Relaxed structures from a DFT study of the Σ3 (11-1)/(-1-15)[1-10] asymmetric tilt grain boundary in diamond-cubic C

They can include metastable forms and reference structures, such as a clean host or a free molecule. Learned potentials proposed many of the starting structures, and made any amorphous part.

One form of the boundary (C144), relaxed in r2SCAN:
144
Lattice="5.0347 0 0.0002 -1.2587 6.5402 -0.0004 1.2592 3.5589 25.2449" pbc="T T T"
C 0 1.445 0.24
C 2.517 1.445 0.241
C 1.259 3.637 0.256
C 3.776 3.636 0.256
C 0 5.818 0.275
C 2.518 5.82 0.273
C 0 1.447 1.776
C 2.517 1.447 1.778
C 1.258 3.635 1.791
C 3.776 3.634 1.79
C -0.001 5.818 1.831
C 2.518 5.82 1.829
C 1.257 2.176 2.273
C 3.778 2.175 2.273
C -0.001 4.35 2.322
C 2.518 4.355 2.318
C 1.258 6.55 2.343
C 3.776 6.553 2.346
C 1.258 2.176 3.777
C 3.777 2.174 3.777
C -0.002 4.338 3.875
C 2.52 4.347 3.864
C 1.257 6.564 3.92
C 3.777 6.57 3.928
C 2.518 2.87 4.33
C 1.267 0.775 4.417
C 3.767 0.773 4.418
C -0.001 2.845 4.356
C 1.257 5.07 4.374
C 3.779 5.079 4.381
C 2.517 2.359 5.81
C 1.258 4.968 5.821
C 3.78 5.003 5.837
C 1.293 1.376 5.9
C 3.742 1.376 5.901
C 5.035 2.267 5.887
C 2.514 4.831 6.541
C 0.005 4.792 6.557
C 2.517 3.327 7.036
C 0.001 3.284 7.069
C 0.41 7.221 7.246
C 2.105 7.228 7.247
C 0.038 5.786 7.74
C 2.483 5.8 7.736
C 1.268 3.094 7.913
C 3.768 3.101 7.91
C 1.306 1.647 8.423
C 3.728 1.652 8.423
C 1.261 5.504 8.623
C 3.777 5.576 8.568
C 1.262 4.066 9.118
C 3.774 4.091 9.093
C 5.034 1.394 9.237
C 2.518 1.431 9.331
C 1.26 6.499 9.814
C 3.776 6.506 9.785
C 2.523 3.839 9.969
C 5.031 3.836 9.959
C 2.521 2.39 10.502
C 5.032 2.38 10.462
C -0.002 6.259 10.652
C 2.521 6.26 10.656
C -0.002 4.805 11.163
C 2.521 4.807 11.168
C 1.254 2.144 11.336
C 3.782 2.141 11.34
C -0.002 7.228 11.849
C 2.521 7.23 11.856
C 1.258 4.565 12.021
C 3.778 4.563 12.024
C 1.255 3.112 12.535
C 3.781 3.11 12.539
C 1.255 6.987 12.706
C 3.781 6.986 12.71
C 1.258 5.535 13.221
C 3.778 5.533 13.224
C 2.515 2.868 13.39
C 5.038 2.869 13.396
C 1.254 7.957 13.905
C 3.782 7.953 13.909
C 2.515 5.29 14.077
C 5.038 5.293 14.082
C 2.515 3.838 14.589
C 5.038 3.839 14.593
C 2.515 7.708 14.743
C 0.004 7.717 14.783
C 0.005 6.262 15.287
C 2.513 6.258 15.276
C 3.776 3.599 15.431
C 1.26 3.592 15.46
C 2.518 8.667 15.914
C 0.002 8.703 16.008
C 3.774 6.032 16.127
C 1.262 6.007 16.152
C 3.775 4.594 16.622
C 1.259 4.521 16.677
C 1.308 8.445 16.822
C 3.73 8.451 16.822
C 1.268 6.997 17.335
C 3.768 7.004 17.332
C 2.553 4.298 17.509
C 4.998 4.311 17.505
C 2.931 2.87 17.998
C 4.626 2.877 17.999
C 2.519 6.771 18.209
C 5.035 6.814 18.176
C 2.522 5.267 18.704
C 5.031 5.306 18.688
C 1.294 8.722 19.344
C 3.743 8.722 19.345
C 1.256 5.094 19.408
C 3.778 5.13 19.424
C 2.519 7.739 19.435
C 0.001 7.83 19.358
C 1.269 9.325 20.827
C 3.769 9.322 20.828
C 1.257 5.019 20.864
C 3.779 5.027 20.871
C 2.518 7.228 20.915
C 5.037 7.253 20.889
C 1.259 3.528 21.317
C 3.779 3.533 21.325
C 2.516 5.751 21.381
C 5.038 5.76 21.37
C 1.259 7.923 21.468
C 3.778 7.921 21.468
C 1.26 3.544 22.899
C 3.778 3.547 22.902
C 2.518 5.742 22.927
C 5.037 5.748 22.923
C 1.258 7.922 22.972
C 3.779 7.921 22.972
C 2.518 4.277 23.417
C 5.037 4.279 23.414
C 1.26 6.464 23.455
C 3.778 6.463 23.454
C 2.519 8.651 23.467
C 5.036 8.651 23.469
C 2.518 4.278 24.972
C 5.036 4.28 24.97
C 1.26 6.462 24.989
C 3.777 6.461 24.989
C 2.519 8.653 25.004
C 5.036 8.653 25.005
